Relaxed surfaces of CoBi3 (P-3m1)

Miller indices refer to the conventional cell with roughly a = 4.2 Å, c = 43.5 Å. A slab's termination, or an adsorbate's site, needn't be the most stable one. Unless it was free, the lattice is the bulk crystal's, which may come from another functional.

A (0001) slab (18 Bi and 6 Co atoms, net moment 11.1 μB), relaxed in r2SCAN+rVV10 with the first 17 atoms held:
24
Lattice="4.2529 0 0 -2.1264 3.6831 0 0 0 56.3427" pbc="T T F"
Co 0 0 11.579
Co 2.126 1.228 12.178
Bi 0 2.455 13.533
Bi 0 0 16.234
Bi 2.126 1.228 17.984
Bi 0 2.455 20.681
Bi 0 0 22.417
Bi 2.126 1.228 25.128
Bi 0 2.455 26.862
Bi 0 0 29.582
Bi 2.126 1.228 31.315
Bi 0 2.455 34.032
Bi 0 0 35.766
Bi 2.126 1.228 38.485
Bi 0 2.455 40.219
Bi 0 0 42.93
Bi 2.126 1.228 44.666
Bi 2.126 1.228 7.256
Co 0 2.455 8.582
Co 0 0 9.174
Co 2.126 1.228 9.934
Co 0 2.455 10.831
Bi 0 2.455 47.442
Bi 0 0 49.168

A (0001) slab (18 Bi and 6 Co atoms, net moment 11.1 μB), relaxed in r2SCAN+rVV10 with the first 20 atoms held:
24
Lattice="4.2529 0 0 -2.1264 3.6831 0 0 0 56.3474" pbc="T T F"
Bi 2.126 1.228 11.681
Co 0 2.455 13.036
Co 0 0 13.635
Co 2.126 1.228 14.379
Co 0 2.455 15.287
Co 0 0 16.03
Co 2.126 1.228 16.63
Bi 0 2.455 17.984
Bi 0 0 20.686
Bi 2.126 1.228 22.436
Bi 0 2.455 25.133
Bi 0 0 26.868
Bi 2.126 1.228 29.58
Bi 0 2.455 31.313
Bi 0 0 34.033
Bi 2.126 1.228 35.767
Bi 0 2.455 38.483
Bi 0 0 40.217
Bi 2.126 1.228 42.936
Bi 0 2.455 44.67
Bi 0 2.455 7.125
Bi 0 0 8.865
Bi 0 0 47.451
Bi 2.126 1.228 49.178
